Relaxed structures: P63mc CdSe(11-20) on Pnna GeAsSe(001)

2 cells of CdSe(11-20) on 2 of GeAsSe(001), with [1-10-1] along [100]; the film is strained by +2.2% and −3.9% in the plane and +1.3% along its normal. The learned potential PET-MAD placed the film on the substrate, for up to three pairs of terminations. DFT then relaxed up to 6 Å on each side of the interface, with the rest of the substrate held and the rest of the film rigid, and the same atoms of each slab alone.

The interface (32 As, 44 Cd, 32 Ge and 76 Se atoms), relaxed in r2SCAN+rVV10:
184
Lattice="10.1823 0 0 0 10.1889 0 0 0 60.48" pbc="T T F"
Se 4.739 1.583 7.153
Se 9.83 1.583 7.153
Se 2.9 8.609 7.15
Se 7.992 8.609 7.15
As 2.148 4.232 7.428
As 7.239 4.232 7.428
As 0.402 5.965 7.427
As 5.493 5.965 7.427
Ge 3.823 0 8.635
Ge 8.914 0 8.635
Ge 1.03 2.556 8.827
Ge 6.122 2.556 8.827
Ge 1.521 7.64 8.828
Ge 6.612 7.64 8.828
Ge 3.821 5.096 9.031
Ge 8.912 5.096 9.031
As 2.145 0.879 10.227
As 7.237 0.879 10.227
As 0.406 9.315 10.232
As 5.497 9.315 10.232
Se 4.718 3.491 10.506
Se 9.809 3.491 10.506
Se 2.925 6.698 10.506
Se 8.016 6.698 10.506
Se 2.181 3.502 13.129
Se 7.272 3.502 13.129
Se 0.365 6.687 13.129
Se 5.456 6.687 13.129
As 4.691 0.873 13.364
As 9.783 0.873 13.364
As 2.945 9.316 13.364
As 8.037 9.316 13.364
Ge 1.273 5.094 14.615
Ge 6.364 5.094 14.615
Ge 3.595 2.547 14.791
Ge 8.687 2.547 14.791
Ge 4.041 7.642 14.791
Ge 9.133 7.642 14.791
Ge 1.273 0 14.966
Ge 6.364 0 14.966
As 4.691 4.222 16.217
As 9.783 4.222 16.217
As 2.945 5.967 16.217
As 8.037 5.967 16.217
Se 2.181 1.592 16.452
Se 7.272 1.592 16.452
Se 0.365 8.597 16.452
Se 5.456 8.597 16.452
Se 4.726 1.592 19.051
Se 9.818 1.592 19.051
Se 2.91 8.597 19.051
Se 8.002 8.597 19.051
As 2.146 4.222 19.286
As 7.237 4.222 19.286
As 0.4 5.967 19.286
As 5.491 5.967 19.286
Ge 3.818 0 20.537
Ge 8.909 0 20.537
Ge 1.05 2.547 20.712
Ge 6.141 2.547 20.712
Ge 1.496 7.642 20.712
Ge 6.587 7.642 20.712
Ge 3.818 5.094 20.888
Ge 8.909 5.094 20.888
As 2.146 0.873 22.139
As 7.237 0.873 22.139
As 0.4 9.316 22.139
As 5.491 9.316 22.139
Se 4.726 3.502 22.374
Se 9.818 3.502 22.374
Se 2.91 6.687 22.374
Se 8.002 6.687 22.374
Se 2.151 3.494 24.986
Se 7.278 3.542 24.956
Se 0.354 6.681 24.983
Se 5.482 6.724 25.026
As 9.781 0.877 25.246
As 4.691 0.879 25.257
As 2.957 9.32 25.283
As 8.038 9.317 25.288
Ge 1.276 5.102 26.471
Ge 6.383 5.103 26.48
Ge 8.688 2.589 26.62
Ge 3.573 2.557 26.652
Ge 9.158 7.628 26.674
Ge 4.076 7.657 26.705
Ge 1.274 0.029 26.853
Ge 6.354 0.019 26.871
As 4.697 4.21 28.06
As 9.795 4.219 28.079
As 2.949 5.963 28.073
As 8.046 5.961 28.099
Se 2.191 1.605 28.345
Se 7.262 1.669 28.284
Se 0.411 8.585 28.313
Se 5.447 8.645 28.387
Se 9.796 0.879 31.128
Se 5.228 1.411 31.15
Se 0.166 6.494 31.145
Se 4.732 5.982 31.171
Cd 2.561 7.215 31.75
Cd 9.11 8.667 31.737
Cd 7.632 2.099 31.767
Cd 4.017 3.578 31.767
Cd 5.109 0.115 33.418
Cd 0.9 1.008 33.399
Cd 0.029 5.206 33.423
Cd 6.027 6.108 33.446
Se 2.02 3.404 33.476
Se 7.813 4.102 33.474
Se 7.121 8.509 33.465
Se 2.711 9.199 33.471
Se 9.633 0.84 35.632
Se 5.291 1.583 35.634
Se 4.532 5.929 35.64
Se 0.192 6.681 35.634
Cd 7.701 2.659 35.684
Cd 3.467 3.512 35.687
Cd 2.603 7.756 35.682
Cd 8.557 8.62 35.684
Cd 5.151 0.141 37.838
Cd 0.89 0.971 37.84
Se 1.962 3.375 37.839
Se 7.841 4.162 37.839
Cd 0.06 5.236 37.838
Cd 5.981 6.065 37.84
Se 7.054 8.469 37.839
Se 2.749 9.256 37.839
Se 9.599 0.827 40.031
Se 5.295 1.615 40.03
Cd 7.696 2.689 40.029
Cd 3.436 3.518 40.032
Se 4.508 5.922 40.031
Se 0.204 6.709 40.03
Cd 2.605 7.783 40.029
Cd 8.527 8.612 40.032
Cd 5.151 0.141 42.221
Cd 0.89 0.971 42.223
Se 1.962 3.375 42.223
Se 7.841 4.162 42.222
Cd 0.06 5.236 42.221
Cd 5.981 6.065 42.223
Se 7.054 8.469 42.223
Se 2.749 9.256 42.222
Se 9.599 0.827 44.414
Se 5.295 1.615 44.414
Cd 7.696 2.689 44.413
Cd 3.436 3.518 44.415
Se 4.508 5.922 44.414
Se 0.204 6.709 44.414
Cd 2.605 7.783 44.413
Cd 8.527 8.612 44.415
Cd 5.151 0.141 46.604
Cd 0.89 0.971 46.607
Se 1.962 3.375 46.606
Se 7.841 4.162 46.605
Cd 0.06 5.236 46.604
Cd 5.981 6.065 46.607
Se 7.054 8.469 46.606
Se 2.749 9.256 46.605
Cd 7.705 2.647 48.747
Cd 3.477 3.508 48.75
Cd 2.614 7.742 48.747
Cd 8.568 8.603 48.75
Se 9.637 0.824 48.819
Se 5.296 1.573 48.819
Se 4.546 5.919 48.819
Se 0.205 6.668 48.819
Se 2.018 3.384 50.955
Se 7.823 4.102 50.956
Se 7.109 8.478 50.955
Se 2.732 9.196 50.956
Cd 5.131 0.114 51.053
Cd 0.908 0.989 51.06
Cd 0.039 5.208 51.053
Cd 5.999 6.083 51.06
Cd 7.667 2.085 52.635
Cd 4.031 3.535 52.639
Cd 2.576 7.179 52.635
Cd 9.123 8.63 52.639
Se 9.791 0.829 53.33
Se 5.286 1.407 53.329
Se 4.7 5.923 53.33
Se 0.194 6.502 53.329

The strained slab of P63mc CdSe(11-20) alone (44 Cd and 44 Se atoms), relaxed in r2SCAN+rVV10:
88
Lattice="10.1823 0 0 0 10.1889 0 0 0 35.84" pbc="T T F"
Se 9.795 0.835 6.816
Se 5.289 1.42 6.813
Se 4.704 5.93 6.814
Se 0.198 6.514 6.813
Cd 7.674 2.1 7.5
Cd 4.029 3.543 7.505
Cd 2.582 7.195 7.499
Cd 9.12 8.638 7.505
Cd 5.134 0.127 9.088
Cd 0.909 0.993 9.089
Cd 0.043 5.221 9.088
Cd 6 6.087 9.088
Se 2.016 3.391 9.188
Se 7.828 4.111 9.185
Se 7.106 8.485 9.188
Se 2.737 9.205 9.184
Se 9.635 0.829 11.326
Se 5.296 1.58 11.325
Se 4.544 5.924 11.326
Se 0.205 6.674 11.325
Cd 7.707 2.654 11.388
Cd 3.475 3.511 11.392
Cd 2.616 7.748 11.388
Cd 8.566 8.605 11.392
Cd 5.151 0.141 13.535
Cd 0.89 0.971 13.538
Se 1.962 3.375 13.537
Se 7.841 4.162 13.536
Cd 0.06 5.236 13.535
Cd 5.981 6.065 13.538
Se 7.054 8.469 13.537
Se 2.749 9.256 13.536
Se 9.599 0.827 15.729
Se 5.295 1.615 15.728
Cd 7.696 2.689 15.727
Cd 3.436 3.518 15.729
Se 4.508 5.922 15.729
Se 0.204 6.709 15.728
Cd 2.605 7.783 15.727
Cd 8.527 8.612 15.729
Cd 5.151 0.141 17.919
Cd 0.89 0.971 17.921
Se 1.962 3.375 17.92
Se 7.841 4.162 17.919
Cd 0.06 5.236 17.919
Cd 5.981 6.065 17.921
Se 7.054 8.469 17.92
Se 2.749 9.256 17.919
Se 9.599 0.827 20.112
Se 5.295 1.615 20.111
Cd 7.696 2.689 20.11
Cd 3.436 3.518 20.113
Se 4.508 5.922 20.112
Se 0.204 6.709 20.111
Cd 2.605 7.783 20.11
Cd 8.527 8.612 20.113
Cd 5.151 0.141 22.302
Cd 0.89 0.971 22.304
Se 1.962 3.375 22.304
Se 7.841 4.162 22.303
Cd 0.06 5.236 22.302
Cd 5.981 6.065 22.304
Se 7.054 8.469 22.304
Se 2.749 9.256 22.303
Cd 7.705 2.647 24.445
Cd 3.477 3.508 24.448
Cd 2.614 7.742 24.445
Cd 8.568 8.603 24.448
Se 9.637 0.824 24.517
Se 5.296 1.573 24.517
Se 4.546 5.919 24.517
Se 0.205 6.668 24.517
Se 2.018 3.384 26.652
Se 7.823 4.102 26.654
Se 7.109 8.478 26.652
Se 2.732 9.196 26.654
Cd 5.131 0.114 26.75
Cd 0.908 0.989 26.757
Cd 0.039 5.208 26.75
Cd 5.999 6.083 26.757
Cd 7.667 2.085 28.332
Cd 4.031 3.535 28.336
Cd 2.576 7.179 28.332
Cd 9.123 8.63 28.336
Se 9.791 0.829 29.027
Se 5.286 1.407 29.026
Se 4.7 5.923 29.027
Se 0.194 6.502 29.026
